Relaxed structures from a DFT study of a neutral Bi atom on Si's site in Cl-covered Si(001)-2×1

They can include metastable forms and reference structures, such as a clean host or a free molecule. Learned potentials proposed many of the starting structures, and made any amorphous part.

A slab (BiCl16H32Si223, net moment 1 μB), relaxed in r2SCAN+rVV10 with the first 64 atoms held:
272
Lattice="15.3748 0 0 0 15.3748 0 0 0 32.5" pbc="T T F"
H 1.133 1.922 6
H 2.711 1.922 6
H 4.977 1.922 6
H 6.554 1.922 6
H 8.82 1.922 6
H 10.398 1.922 6
H 12.664 1.922 6
H 14.242 1.922 6
H 1.133 5.766 6
H 2.711 5.766 6
H 4.977 5.766 6
H 6.554 5.766 6
H 8.82 5.766 6
H 10.398 5.766 6
H 12.664 5.766 6
H 14.242 5.766 6
H 1.133 9.609 6
H 2.711 9.609 6
H 4.977 9.609 6
H 6.554 9.609 6
H 8.82 9.609 6
H 10.398 9.609 6
H 12.664 9.609 6
H 14.242 9.609 6
H 1.133 13.453 6
H 2.711 13.453 6
H 4.977 13.453 6
H 6.554 13.453 6
H 8.82 13.453 6
H 10.398 13.453 6
H 12.664 13.453 6
H 14.242 13.453 6
Si 0 1.922 6.968
Si 3.844 1.922 6.968
Si 7.687 1.922 6.968
Si 11.531 1.922 6.968
Si 0 5.766 6.968
Si 3.844 5.766 6.968
Si 7.687 5.766 6.968
Si 11.531 5.766 6.968
Si 0 9.609 6.968
Si 3.844 9.609 6.968
Si 7.687 9.609 6.968
Si 11.531 9.609 6.968
Si 0 13.453 6.968
Si 3.844 13.453 6.968
Si 7.687 13.453 6.968
Si 11.531 13.453 6.968
Si 0 0 8.327
Si 3.844 0 8.327
Si 7.687 0 8.327
Si 11.531 0 8.327
Si 0 3.844 8.327
Si 3.844 3.844 8.327
Si 7.687 3.844 8.327
Si 11.531 3.844 8.327
Si 0 7.687 8.327
Si 3.844 7.687 8.327
Si 7.687 7.687 8.327
Si 11.531 7.687 8.327
Si 0 11.531 8.327
Si 3.844 11.531 8.327
Si 7.687 11.531 8.327
Si 11.531 11.531 8.327
Si 1.922 0.002 9.679
Si 5.765 0 9.687
Si 9.609 0.001 9.681
Si 13.453 0.001 9.687
Si 1.922 3.844 9.681
Si 5.765 3.844 9.688
Si 9.609 3.844 9.682
Si 13.453 3.844 9.687
Si 1.922 7.687 9.681
Si 5.765 7.687 9.687
Si 9.609 7.687 9.682
Si 13.453 7.688 9.688
Si 1.922 11.529 9.679
Si 5.765 11.53 9.687
Si 9.609 11.53 9.681
Si 13.453 11.531 9.687
Si 1.922 1.923 11.038
Si 5.765 1.922 11.049
Si 9.609 1.922 11.039
Si 13.454 1.922 11.049
Si 1.922 5.766 11.036
Si 5.765 5.766 11.049
Si 9.609 5.766 11.038
Si 13.454 5.765 11.049
Si 1.922 9.608 11.038
Si 5.765 9.609 11.049
Si 9.609 9.609 11.039
Si 13.454 9.609 11.049
Si 1.922 13.453 11.028
Si 5.765 13.453 11.047
Si 9.609 13.453 11.036
Si 13.454 13.453 11.048
Si 0.008 1.923 12.403
Si 3.837 1.923 12.404
Si 7.694 1.922 12.403
Si 11.525 1.922 12.403
Si 0.008 5.765 12.402
Si 3.836 5.766 12.402
Si 7.693 5.766 12.402
Si 11.526 5.765 12.402
Si 0.007 9.609 12.404
Si 3.836 9.609 12.403
Si 7.693 9.609 12.403
Si 11.525 9.609 12.403
Si 0.011 13.453 12.395
Si 3.832 13.453 12.395
Si 7.694 13.453 12.4
Si 11.525 13.453 12.4
Si 7.697 -0.002 13.76
Si 11.522 -0.001 13.76
Si 0.011 3.845 13.763
Si 3.832 3.845 13.763
Si 7.696 3.845 13.762
Si 11.523 3.844 13.762
Si 0.012 7.686 13.763
Si 3.832 7.686 13.763
Si 7.696 7.687 13.762
Si 11.523 7.687 13.761
Si 0.015 11.535 13.757
Si 3.828 11.535 13.756
Si 7.696 11.532 13.76
Si 11.522 11.533 13.76
Si 0.016 15.371 13.757
Si 3.829 15.371 13.757
Si 1.922 0.001 15.144
Si 9.61 -0.001 15.14
Si 1.922 3.845 15.146
Si 5.764 3.845 15.1
Si 9.609 3.843 15.139
Si 13.454 3.844 15.1
Si 1.922 7.686 15.146
Si 5.765 7.687 15.1
Si 9.609 7.689 15.139
Si 13.454 7.686 15.1
Si 1.922 11.531 15.144
Si 5.759 11.539 15.09
Si 9.609 11.532 15.14
Si 13.459 11.539 15.09
Si 5.76 15.367 15.09
Si 13.46 15.367 15.09
Si 5.753 1.913 16.435
Si 13.466 1.911 16.436
Si 5.752 9.62 16.436
Si 13.466 9.619 16.435
Si 1.922 1.924 16.514
Si 9.61 1.922 16.508
Si 1.922 5.766 16.517
Si 5.766 5.766 16.456
Si 9.609 5.766 16.507
Si 13.453 5.765 16.456
Si 1.922 9.607 16.514
Si 9.609 9.609 16.507
Si 1.922 13.453 16.512
Si 5.763 13.453 16.452
Si 9.609 13.453 16.512
Si 13.456 13.453 16.452
Si 3.876 1.923 17.843
Si 7.643 1.903 17.819
Si 11.576 1.904 17.819
Si 15.344 1.92 17.843
Si 3.878 5.766 17.848
Si 7.66 5.765 17.843
Si 11.559 5.766 17.843
Si 15.341 5.765 17.848
Si 3.875 9.611 17.843
Si 7.642 9.627 17.819
Si 11.576 9.628 17.819
Si 15.342 9.608 17.843
Si 3.875 13.454 17.843
Si 7.654 13.452 17.841
Si 11.565 13.453 17.841
Si 15.344 13.452 17.843
Si 3.888 0.001 19.204
Si 11.578 -0.001 19.203
Si 15.33 -0.001 19.203
Si 3.895 3.845 19.208
Si 7.609 3.821 19.172
Si 11.614 3.823 19.171
Si 15.326 3.842 19.207
Si 3.893 7.689 19.207
Si 7.605 7.708 19.17
Si 11.61 7.71 19.172
Si 15.324 7.686 19.208
Si 3.889 11.532 19.203
Si 7.64 11.532 19.202
Si 11.578 11.533 19.203
Si 15.33 11.53 19.204
Si 7.64 15.373 19.203
Si 9.613 3.605 20.322
Si 9.606 7.927 20.322
Si 1.921 0 20.469
Si 1.923 3.839 20.466
Si 1.921 7.693 20.466
Si 1.923 11.531 20.469
Si 9.609 11.555 20.467
Si 9.609 15.351 20.467
Si 5.769 3.843 20.668
Si 13.45 3.844 20.667
Si 5.768 7.687 20.667
Si 13.45 7.688 20.668
Si 5.765 11.534 20.652
Si 13.453 11.533 20.653
Si 5.766 15.373 20.653
Si 13.454 15.372 20.652
Si 1.922 1.921 21.798
Si 9.611 1.858 21.826
Si 1.922 5.765 21.783
Bi 9.61 5.766 21.818
Si 1.922 9.61 21.798
Si 9.607 9.673 21.826
Si 1.922 13.453 21.798
Si 9.609 13.453 21.801
Si 5.763 13.453 22.046
Si 13.455 13.453 22.046
Si 5.767 1.917 22.053
Si 13.453 1.917 22.052
Si 5.744 5.766 22.069
Si 13.475 5.765 22.069
Si 5.766 9.615 22.052
Si 13.451 9.614 22.053
Si 0.098 1.92 23.288
Si 3.746 1.92 23.288
Si 7.784 1.92 23.304
Si 11.438 1.918 23.306
Si 0.119 5.767 23.284
Si 3.725 5.764 23.284
Si 0.098 9.611 23.288
Si 3.746 9.611 23.288
Si 7.78 9.613 23.306
Si 11.435 9.611 23.304
Si 0.097 13.454 23.288
Si 3.747 13.452 23.288
Si 7.782 13.455 23.284
Si 11.437 13.451 23.283
Si 7.589 5.767 23.556
Si 11.63 5.764 23.556
Si 0.714 0 24.503
Si 3.129 -0.001 24.503
Si 0.714 3.841 24.503
Si 3.129 3.839 24.502
Si 0.715 7.692 24.503
Si 3.129 7.69 24.503
Si 0.715 11.532 24.503
Si 3.13 11.531 24.503
Si 8.4 11.542 24.508
Si 10.815 11.539 24.507
Si 8.403 15.367 24.507
Si 10.819 15.364 24.508
Si 8.399 3.807 24.58
Si 10.825 3.804 24.582
Si 8.394 7.727 24.582
Si 10.82 7.724 24.58
Cl 0.003 0.002 26.436
Cl 3.837 0.002 26.436
Cl 3.855 3.852 26.429
Cl 15.364 3.854 26.43
Cl 3.855 7.677 26.43
Cl 15.362 7.679 26.429
Cl 0.007 11.53 26.437
Cl 3.84 11.529 26.436
Cl 7.693 11.562 26.442
Cl 11.524 11.556 26.44
Cl 7.694 15.35 26.439
Cl 11.525 15.344 26.442
Cl 7.744 3.709 26.531
Cl 11.481 3.707 26.532
Cl 7.737 7.824 26.532
Cl 11.474 7.822 26.531

A slab (BiCl16H32Si223, net moment 1 μB), relaxed in r2SCAN+rVV10 with the first 64 atoms held:
272
Lattice="15.3748 0 0 0 15.3748 0 0 0 32.5" pbc="T T F"
H 1.133 1.922 6
H 2.711 1.922 6
H 4.977 1.922 6
H 6.554 1.922 6
H 8.82 1.922 6
H 10.398 1.922 6
H 12.664 1.922 6
H 14.242 1.922 6
H 1.133 5.766 6
H 2.711 5.766 6
H 4.977 5.766 6
H 6.554 5.766 6
H 8.82 5.766 6
H 10.398 5.766 6
H 12.664 5.766 6
H 14.242 5.766 6
H 1.133 9.609 6
H 2.711 9.609 6
H 4.977 9.609 6
H 6.554 9.609 6
H 8.82 9.609 6
H 10.398 9.609 6
H 12.664 9.609 6
H 14.242 9.609 6
H 1.133 13.453 6
H 2.711 13.453 6
H 4.977 13.453 6
H 6.554 13.453 6
H 8.82 13.453 6
H 10.398 13.453 6
H 12.664 13.453 6
H 14.242 13.453 6
Si 0 1.922 6.968
Si 3.844 1.922 6.968
Si 7.687 1.922 6.968
Si 11.531 1.922 6.968
Si 0 5.766 6.968
Si 3.844 5.766 6.968
Si 7.687 5.766 6.968
Si 11.531 5.766 6.968
Si 0 9.609 6.968
Si 3.844 9.609 6.968
Si 7.687 9.609 6.968
Si 11.531 9.609 6.968
Si 0 13.453 6.968
Si 3.844 13.453 6.968
Si 7.687 13.453 6.968
Si 11.531 13.453 6.968
Si 0 0 8.327
Si 3.844 0 8.327
Si 7.687 0 8.327
Si 11.531 0 8.327
Si 0 3.844 8.327
Si 3.844 3.844 8.327
Si 7.687 3.844 8.327
Si 11.531 3.844 8.327
Si 0 7.687 8.327
Si 3.844 7.687 8.327
Si 7.687 7.687 8.327
Si 11.531 7.687 8.327
Si 0 11.531 8.327
Si 3.844 11.531 8.327
Si 7.687 11.531 8.327
Si 11.531 11.531 8.327
Si 1.922 0 9.681
Si 5.766 0 9.686
Si 9.609 0 9.681
Si 13.453 0 9.68
Si 1.922 3.843 9.682
Si 5.766 3.843 9.687
Si 9.609 3.843 9.682
Si 13.453 3.843 9.686
Si 1.922 7.687 9.682
Si 5.766 7.687 9.688
Si 9.609 7.687 9.682
Si 13.453 7.687 9.686
Si 1.922 11.532 9.682
Si 5.766 11.532 9.687
Si 9.609 11.532 9.682
Si 13.453 11.532 9.686
Si 1.922 1.921 11.039
Si 5.766 1.92 11.048
Si 9.609 1.92 11.039
Si 13.453 1.917 11.042
Si 1.921 5.765 11.039
Si 5.766 5.765 11.049
Si 9.61 5.765 11.039
Si 13.453 5.766 11.047
Si 1.921 9.61 11.039
Si 5.765 9.61 11.049
Si 9.61 9.61 11.039
Si 13.453 9.609 11.047
Si 1.922 13.455 11.039
Si 5.765 13.455 11.048
Si 9.609 13.454 11.039
Si 13.453 13.458 11.042
Si 0.002 1.916 12.398
Si 3.838 1.92 12.403
Si 7.693 1.919 12.403
Si 11.529 1.916 12.398
Si 0.005 5.764 12.403
Si 3.838 5.764 12.403
Si 7.693 5.764 12.403
Si 11.526 5.765 12.402
Si 0.005 9.61 12.402
Si 3.838 9.611 12.403
Si 7.693 9.61 12.403
Si 11.527 9.61 12.402
Si 0.002 13.459 12.398
Si 3.838 13.456 12.403
Si 7.693 13.455 12.403
Si 11.529 13.459 12.398
Si 0.009 0 13.765
Si 3.835 0 13.766
Si 7.696 0 13.766
Si 11.522 0 13.765
Si 0.002 3.836 13.753
Si 3.834 3.841 13.76
Si 7.698 3.841 13.76
Si 11.53 3.837 13.752
Si 0.008 7.687 13.762
Si 3.833 7.688 13.76
Si 7.698 7.687 13.76
Si 11.523 7.688 13.762
Si 0.001 11.538 13.752
Si 3.833 11.534 13.76
Si 7.697 11.534 13.76
Si 11.529 11.539 13.753
Si 1.923 0 15.146
Si 5.766 0 15.108
Si 9.608 0 15.146
Si 13.453 0 15.105
Si 1.912 3.829 15.125
Si 5.766 3.839 15.101
Si 9.62 3.83 15.126
Si 13.453 3.842 15.103
Si 1.921 7.687 15.141
Si 5.766 7.687 15.098
Si 9.61 7.687 15.141
Si 13.453 7.687 15.106
Si 1.911 11.545 15.126
Si 5.765 11.536 15.101
Si 9.619 11.546 15.125
Si 13.453 11.533 15.103
Si 5.766 5.764 16.449
Si 5.765 9.611 16.449
Si 1.923 1.922 16.515
Si 5.766 1.923 16.463
Si 9.609 1.921 16.515
Si 13.453 1.922 16.458
Si 1.903 5.749 16.488
Si 9.63 5.749 16.489
Si 13.454 5.764 16.458
Si 1.902 9.626 16.489
Si 9.629 9.626 16.488
Si 13.452 9.611 16.458
Si 1.922 13.454 16.515
Si 5.766 13.452 16.463
Si 9.608 13.453 16.515
Si 13.453 13.453 16.458
Si 11.56 1.922 17.847
Si 15.346 1.923 17.846
Si 3.853 5.725 17.805
Si 7.679 5.724 17.804
Si 11.563 5.763 17.848
Si 15.345 5.764 17.848
Si 7.678 9.65 17.805
Si 11.561 9.61 17.848
Si 15.343 9.611 17.848
Si 3.852 9.651 17.804
Si 11.56 13.452 17.846
Si 15.346 13.453 17.847
Si 3.875 1.922 17.852
Si 7.657 1.92 17.852
Si 3.874 13.454 17.852
Si 7.657 13.453 17.852
Si 3.677 7.688 19.042
Si 7.855 7.687 19.041
Si 3.888 0.001 19.215
Si 7.643 -0.001 19.215
Si 11.572 0 19.204
Si 15.334 0 19.204
Si 3.886 3.841 19.218
Si 7.645 3.841 19.216
Si 11.577 3.844 19.209
Si 15.329 3.844 19.208
Si 11.595 7.687 19.21
Si 15.31 7.688 19.21
Si 3.886 11.534 19.216
Si 7.645 11.534 19.218
Si 11.577 11.531 19.208
Si 15.328 11.531 19.209
Si 1.92 0.001 20.481
Si 9.611 -0.001 20.481
Si 1.918 3.841 20.481
Si 9.613 3.841 20.481
Si 1.876 7.689 20.498
Si 9.655 7.686 20.498
Si 1.918 11.534 20.481
Si 9.614 11.533 20.482
Si 13.453 0 20.645
Si 5.766 0 20.668
Si 5.766 3.801 20.671
Si 13.453 3.844 20.66
Bi 5.766 7.687 20.693
Si 13.453 7.687 20.666
Si 13.452 11.531 20.66
Si 5.765 11.573 20.671
Si 1.919 1.922 21.812
Si 9.613 1.921 21.812
Si 1.925 5.758 21.818
Si 9.605 5.756 21.819
Si 1.925 9.619 21.819
Si 9.606 9.617 21.818
Si 1.918 13.454 21.811
Si 9.612 13.453 21.812
Si 13.453 1.915 22.041
Si 13.452 13.459 22.041
Si 5.767 1.905 22.075
Si 13.453 5.765 22.056
Si 13.453 9.61 22.056
Si 5.764 13.47 22.074
Si 5.765 5.535 22.264
Si 5.767 9.84 22.264
Si 0.085 1.917 23.292
Si 3.738 1.924 23.31
Si 7.795 1.923 23.309
Si 11.447 1.915 23.291
Si 0.094 5.762 23.304
Si 11.438 5.759 23.304
Si 0.094 9.615 23.305
Si 11.437 9.612 23.305
Si 0.085 13.459 23.291
Si 3.737 13.452 23.309
Si 7.793 13.45 23.31
Si 11.446 13.458 23.292
Si 3.705 5.734 23.367
Si 7.826 5.733 23.367
Si 3.706 9.641 23.367
Si 7.826 9.64 23.367
Si 0.702 0.001 24.512
Si 3.118 0.001 24.516
Si 8.413 -0.001 24.516
Si 10.829 -0.001 24.512
Si 0.672 3.83 24.528
Si 10.859 3.827 24.528
Si 0.702 7.689 24.523
Si 3.12 7.688 24.548
Si 8.411 7.686 24.549
Si 10.829 7.686 24.523
Si 0.673 11.547 24.528
Si 10.857 11.545 24.528
Si 3.08 3.812 24.562
Si 8.452 3.811 24.563
Si 3.081 11.563 24.562
Si 8.45 11.562 24.563
Cl 15.368 0.002 26.445
Cl 11.538 15.373 26.445
Cl 3.826 0 26.45
Cl 7.706 0.001 26.45
Cl 3.791 3.808 26.494
Cl 7.741 3.809 26.494
Cl 11.591 3.832 26.452
Cl 15.314 3.837 26.452
Cl 3.82 7.686 26.484
Cl 7.709 7.688 26.484
Cl 11.545 7.684 26.454
Cl 15.361 7.689 26.454
Cl 11.59 11.538 26.452
Cl 15.317 11.542 26.453
Cl 3.793 11.566 26.493
Cl 7.738 11.565 26.494

A slab (BiCl16H32Si223, net moment 1 μB), relaxed in r2SCAN+rVV10 with the first 64 atoms held:
272
Lattice="15.3748 0 0 0 15.3748 0 0 0 32.5" pbc="T T F"
H 1.133 1.922 6
H 2.711 1.922 6
H 4.977 1.922 6
H 6.554 1.922 6
H 8.82 1.922 6
H 10.398 1.922 6
H 12.664 1.922 6
H 14.242 1.922 6
H 1.133 5.766 6
H 2.711 5.766 6
H 4.977 5.766 6
H 6.554 5.766 6
H 8.82 5.766 6
H 10.398 5.766 6
H 12.664 5.766 6
H 14.242 5.766 6
H 1.133 9.609 6
H 2.711 9.609 6
H 4.977 9.609 6
H 6.554 9.609 6
H 8.82 9.609 6
H 10.398 9.609 6
H 12.664 9.609 6
H 14.242 9.609 6
H 1.133 13.453 6
H 2.711 13.453 6
H 4.977 13.453 6
H 6.554 13.453 6
H 8.82 13.453 6
H 10.398 13.453 6
H 12.664 13.453 6
H 14.242 13.453 6
Si 0 1.922 6.968
Si 3.844 1.922 6.968
Si 7.687 1.922 6.968
Si 11.531 1.922 6.968
Si 0 5.766 6.968
Si 3.844 5.766 6.968
Si 7.687 5.766 6.968
Si 11.531 5.766 6.968
Si 0 9.609 6.968
Si 3.844 9.609 6.968
Si 7.687 9.609 6.968
Si 11.531 9.609 6.968
Si 0 13.453 6.968
Si 3.844 13.453 6.968
Si 7.687 13.453 6.968
Si 11.531 13.453 6.968
Si 0 0 8.327
Si 3.844 0 8.327
Si 7.687 0 8.327
Si 11.531 0 8.327
Si 0 3.844 8.327
Si 3.844 3.844 8.327
Si 7.687 3.844 8.327
Si 11.531 3.844 8.327
Si 0 7.687 8.327
Si 3.844 7.687 8.327
Si 7.687 7.687 8.327
Si 11.531 7.687 8.327
Si 0 11.531 8.327
Si 3.844 11.531 8.327
Si 7.687 11.531 8.327
Si 11.531 11.531 8.327
Si 1.922 0 9.675
Si 5.766 0 9.687
Si 9.609 0 9.68
Si 13.453 0 9.687
Si 1.922 3.843 9.681
Si 5.765 3.843 9.688
Si 9.609 3.843 9.682
Si 13.453 3.843 9.688
Si 1.922 7.687 9.68
Si 5.766 7.687 9.688
Si 9.609 7.687 9.682
Si 13.453 7.687 9.688
Si 1.922 11.531 9.681
Si 5.765 11.532 9.688
Si 9.609 11.532 9.682
Si 13.453 11.532 9.688
Si 1.922 1.918 11.031
Si 5.766 1.921 11.049
Si 9.609 1.92 11.038
Si 13.453 1.921 11.049
Si 1.922 5.766 11.036
Si 5.765 5.765 11.05
Si 9.609 5.765 11.039
Si 13.453 5.765 11.05
Si 1.922 9.609 11.036
Si 5.765 9.61 11.05
Si 9.609 9.61 11.039
Si 13.453 9.61 11.05
Si 1.922 13.457 11.031
Si 5.766 13.454 11.049
Si 9.609 13.454 11.038
Si 13.453 13.453 11.049
Si 0.011 1.917 12.397
Si 3.833 1.917 12.397
Si 7.695 1.92 12.404
Si 11.524 1.92 12.403
Si 0.008 5.765 12.402
Si 3.835 5.765 12.402
Si 7.694 5.765 12.403
Si 11.525 5.765 12.403
Si 0.008 9.61 12.402
Si 3.836 9.61 12.402
Si 7.694 9.61 12.403
Si 11.525 9.61 12.403
Si 0.011 13.458 12.397
Si 3.833 13.458 12.397
Si 7.694 13.455 12.403
Si 11.524 13.455 12.404
Si 0.011 0 13.763
Si 3.833 0 13.763
Si 7.698 0 13.765
Si 11.52 0 13.765
Si 0.019 3.837 13.752
Si 3.825 3.837 13.753
Si 7.698 3.842 13.761
Si 11.522 3.842 13.76
Si 0.012 7.687 13.762
Si 3.831 7.688 13.762
Si 7.696 7.687 13.761
Si 11.523 7.688 13.761
Si 0.018 11.538 13.753
Si 3.825 11.538 13.753
Si 7.697 11.533 13.76
Si 11.521 11.533 13.761
Si 1.922 0 15.145
Si 5.765 0 15.102
Si 9.609 0 15.146
Si 13.453 0 15.102
Si 1.922 3.841 15.145
Si 5.755 3.829 15.084
Si 9.61 3.842 15.144
Si 13.464 3.829 15.084
Si 1.922 7.687 15.148
Si 5.764 7.687 15.1
Si 9.609 7.687 15.14
Si 13.455 7.687 15.1
Si 1.922 11.534 15.145
Si 5.755 11.546 15.084
Si 9.608 11.533 15.144
Si 13.463 11.546 15.084
Si 5.746 5.749 16.43
Si 13.474 5.749 16.43
Si 5.745 9.626 16.43
Si 13.472 9.626 16.43
Si 1.922 1.921 16.517
Si 5.764 1.921 16.454
Si 9.609 1.923 16.517
Si 13.455 1.92 16.455
Si 1.923 5.763 16.516
Si 9.61 5.768 16.512
Si 1.921 9.611 16.516
Si 9.608 9.607 16.512
Si 1.922 13.454 16.517
Si 5.763 13.455 16.455
Si 9.609 13.452 16.517
Si 13.455 13.454 16.454
Si 3.876 1.92 17.848
Si 7.655 1.92 17.846
Si 11.564 1.921 17.845
Si 15.343 1.919 17.848
Si 7.634 5.73 17.809
Si 11.586 5.731 17.809
Si 3.876 5.763 17.848
Si 15.344 5.761 17.847
Si 3.874 9.614 17.847
Si 7.632 9.644 17.809
Si 11.585 9.645 17.809
Si 15.343 9.612 17.848
Si 3.875 13.456 17.848
Si 7.654 13.454 17.845
Si 11.564 13.455 17.846
Si 15.343 13.455 17.848
Si 7.407 7.687 19.061
Si 11.812 7.688 19.061
Si 3.892 0.001 19.212
Si 7.641 0 19.208
Si 11.578 0 19.208
Si 15.327 -0.001 19.212
Si 3.888 3.842 19.208
Si 7.635 3.838 19.211
Si 11.584 3.84 19.21
Si 15.331 3.84 19.208
Si 3.873 7.689 19.207
Si 15.346 7.686 19.207
Si 3.887 11.534 19.208
Si 7.635 11.535 19.211
Si 11.583 11.537 19.211
Si 15.33 11.533 19.208
Si 1.922 0 20.475
Si 9.609 0 20.471
Si 1.922 3.841 20.476
Si 9.61 3.789 20.465
Si 1.922 7.687 20.478
Bi 9.609 7.687 20.485
Si 1.921 11.534 20.476
Si 9.609 11.585 20.465
Si 5.769 0 20.664
Si 13.45 0 20.664
Si 5.762 3.837 20.664
Si 13.457 3.838 20.664
Si 5.715 7.688 20.688
Si 13.504 7.686 20.688
Si 5.762 11.537 20.664
Si 13.457 11.537 20.664
Si 1.923 1.921 21.805
Si 9.61 1.9 21.812
Si 1.922 5.763 21.802
Si 1.922 9.611 21.802
Si 1.921 13.454 21.805
Si 9.609 13.474 21.812
Si 9.609 5.53 21.981
Si 9.61 9.844 21.981
Si 5.769 1.92 22.062
Si 13.45 1.92 22.063
Si 5.762 5.753 22.067
Si 13.456 5.752 22.068
Si 5.763 9.623 22.068
Si 13.457 9.622 22.067
Si 5.769 13.455 22.063
Si 13.449 13.455 22.062
Si 0.098 1.921 23.296
Si 3.747 1.92 23.296
Si 7.789 1.927 23.306
Si 11.43 1.925 23.305
Si 0.104 5.763 23.298
Si 3.74 5.762 23.299
Si 0.103 9.613 23.299
Si 3.74 9.612 23.299
Si 7.789 13.45 23.305
Si 11.43 13.448 23.306
Si 0.097 13.454 23.296
Si 3.746 13.453 23.296
Si 7.745 5.733 23.376
Si 11.473 5.73 23.377
Si 7.746 9.645 23.377
Si 11.473 9.642 23.375
Si 0.714 0 24.512
Si 3.13 0 24.512
Si 8.401 0.001 24.515
Si 10.818 -0.001 24.515
Si 0.715 3.84 24.514
Si 3.13 3.84 24.515
Si 0.714 7.688 24.512
Si 3.13 7.687 24.512
Si 8.4 7.688 24.526
Si 10.818 7.686 24.526
Si 0.714 11.535 24.515
Si 3.129 11.534 24.514
Si 8.395 3.819 24.58
Si 10.82 3.818 24.579
Si 8.399 11.557 24.579
Si 10.823 11.555 24.58
Cl 0.006 0.002 26.445
Cl 7.694 0 26.448
Cl 11.524 -0.001 26.448
Cl 0.001 3.846 26.445
Cl 3.843 3.843 26.446
Cl 3.846 7.687 26.443
Cl 15.373 7.688 26.443
Cl 0.001 11.532 26.446
Cl 3.843 11.529 26.446
Cl 3.838 15.373 26.446
Cl 7.693 3.756 26.516
Cl 11.522 3.751 26.514
Cl 7.723 7.689 26.471
Cl 11.495 7.687 26.472
Cl 7.697 11.624 26.514
Cl 11.525 11.618 26.516
